Relaxed crystal structures

RaRh2Si2 (I4/mmm), relaxed in PBE:
{"group": "I4/mmm", "cell": {"a": 4.141, "c": 12.699}, "sites": [["Ra", "2a", 0, 0, 0], ["Rh", "4d", 0, 0.5, 0.25], ["Si", "4e", 0, 0, 0.3416]]}

BaOs2Si2 (I4/mmm), relaxed in PBE:
{"group": "I4/mmm", "cell": {"a": 4.288, "c": 11.156}, "sites": [["Ba", "2a", 0, 0, 0], ["Os", "4d", 0, 0.5, 0.25], ["Si", "4e", 0, 0, 0.3442]]}

AcRu2Si2 (I4/mmm), relaxed in PBE:
{"group": "I4/mmm", "cell": {"a": 4.275, "c": 10.399}, "sites": [["Ac", "2a", 0, 0, 0], ["Ru", "4d", 0, 0.5, 0.25], ["Si", "4e", 0, 0, 0.3538]]}
